Relaxed structures: CsRb2Au3Bi2

In CsRb2Au3Bi2, every Rb atom was replaced by Na or K. Each began in the structure of CsRb2Au3Bi2, and the atoms and the lattice relaxed within its symmetry.

CsRb2Au3Bi2 (R-3m), relaxed in optPBE-vdW (VASP):
{"group": "R-3m", "cell": {"a": 6.7, "c": 22.476}, "sites": [["Au", "9d", 0, 0.5, 0.5], ["Bi", "6c", 0, 0, 0.2567], ["Cs", "3a", 0, 0, 0], ["Rb", "6c", 0, 0, 0.4217]]}

CsRb2Au3Bi2 (R-3m), relaxed in rev-vdW-DF2 (VASP):
{"group": "R-3m", "cell": {"a": 6.536, "c": 22.352}, "sites": [["Au", "9d", 0, 0.5, 0.5], ["Bi", "6c", 0, 0, 0.2579], ["Cs", "3a", 0, 0, 0], ["Rb", "6c", 0, 0, 0.4222]]}

CsRb2Au3Bi2 (R-3m), relaxed in LAK (VASP):
{"group": "R-3m", "cell": {"a": 6.887, "c": 22.321}, "sites": [["Au", "9d", 0, 0.5, 0.5], ["Bi", "6c", 0, 0, 0.2554], ["Cs", "3a", 0, 0, 0], ["Rb", "6c", 0, 0, 0.4224]]}

CsNa2Au3Bi2 (R-3m), relaxed in optPBE-vdW (VASP) (doubtful: it relaxed to a cell whose proportions differ from the given one's by over 8%):
{"group": "R-3m", "cell": {"a": 6.052, "c": 23.034}, "sites": [["Au", "9d", 0, 0.5, 0.5], ["Bi", "6c", 0, 0, 0.2637], ["Cs", "3a", 0, 0, 0], ["Na", "6c", 0, 0, 0.4307]]}

CsNa2Au3Bi2 (R-3m), relaxed in rev-vdW-DF2 (VASP) (doubtful: it relaxed to a cell whose proportions differ from the given one's by over 8%):
{"group": "R-3m", "cell": {"a": 5.958, "c": 22.741}, "sites": [["Au", "9d", 0, 0.5, 0.5], ["Bi", "6c", 0, 0, 0.2647], ["Cs", "3a", 0, 0, 0], ["Na", "6c", 0, 0, 0.4305]]}

CsNa2Au3Bi2 (R-3m), relaxed in LAK (VASP) (doubtful: it relaxed to a cell whose proportions differ from the given one's by over 8%):
{"group": "R-3m", "cell": {"a": 6.208, "c": 23.341}, "sites": [["Au", "9d", 0, 0.5, 0.5], ["Bi", "6c", 0, 0, 0.2612], ["Cs", "3a", 0, 0, 0], ["Na", "6c", 0, 0, 0.4319]]}

CsK2Au3Bi2 (R-3m), relaxed in optPBE-vdW (VASP):
{"group": "R-3m", "cell": {"a": 6.5, "c": 22.354}, "sites": [["Au", "9d", 0, 0.5, 0.5], ["Bi", "6c", 0, 0, 0.2601], ["Cs", "3a", 0, 0, 0], ["K", "6c", 0, 0, 0.4234]]}

CsK2Au3Bi2 (R-3m), relaxed in rev-vdW-DF2 (VASP):
{"group": "R-3m", "cell": {"a": 6.352, "c": 22.251}, "sites": [["Au", "9d", 0, 0.5, 0.5], ["Bi", "6c", 0, 0, 0.261], ["Cs", "3a", 0, 0, 0], ["K", "6c", 0, 0, 0.4237]]}

CsK2Au3Bi2 (R-3m), relaxed in LAK (VASP):
{"group": "R-3m", "cell": {"a": 6.691, "c": 22.175}, "sites": [["Au", "9d", 0, 0.5, 0.5], ["Bi", "6c", 0, 0, 0.2588], ["Cs", "3a", 0, 0, 0], ["K", "6c", 0, 0, 0.4237]]}

CsK2Au3Bi2 (R-3m), held on the lattice of CsRb2Au3Bi2, relaxed in r2SCAN (our DFT code):
{"group": "R-3m", "cell": {"a": 6.63, "c": 22.386}, "sites": [["Au", "9d", 0, 0.5, 0.5], ["Bi", "6c", 0, 0, 0.2555], ["Cs", "3a", 0, 0, 0], ["K", "6c", 0, 0, 0.4227]]}

CsK2Au3Bi2 (R-3m), held on the lattice of CsRb2Au3Bi2, relaxed in PBEsol (our DFT code):
{"group": "R-3m", "cell": {"a": 6.458, "c": 22.339}, "sites": [["Au", "9d", 0, 0.5, 0.5], ["Bi", "6c", 0, 0, 0.2573], ["Cs", "3a", 0, 0, 0], ["K", "6c", 0, 0, 0.4229]]}

CsK2Au3Bi2 (R-3m), held on the lattice of CsRb2Au3Bi2, relaxed in optPBE-vdW (VASP):
{"group": "R-3m", "cell": {"a": 6.699, "c": 22.478}, "sites": [["Au", "9d", 0, 0.5, 0.5], ["Bi", "6c", 0, 0, 0.2572], ["Cs", "3a", 0, 0, 0], ["K", "6c", 0, 0, 0.423]]}

CsK2Au3Bi2 (R-3m), held on the lattice of CsRb2Au3Bi2, relaxed in rev-vdW-DF2 (VASP):
{"group": "R-3m", "cell": {"a": 6.535, "c": 22.355}, "sites": [["Au", "9d", 0, 0.5, 0.5], ["Bi", "6c", 0, 0, 0.2584], ["Cs", "3a", 0, 0, 0], ["K", "6c", 0, 0, 0.4235]]}

CsK2Au3Bi2 (R-3m), held on the lattice of CsRb2Au3Bi2, relaxed in LAK (VASP):
{"group": "R-3m", "cell": {"a": 6.885, "c": 22.326}, "sites": [["Au", "9d", 0, 0.5, 0.5], ["Bi", "6c", 0, 0, 0.256], ["Cs", "3a", 0, 0, 0], ["K", "6c", 0, 0, 0.4229]]}
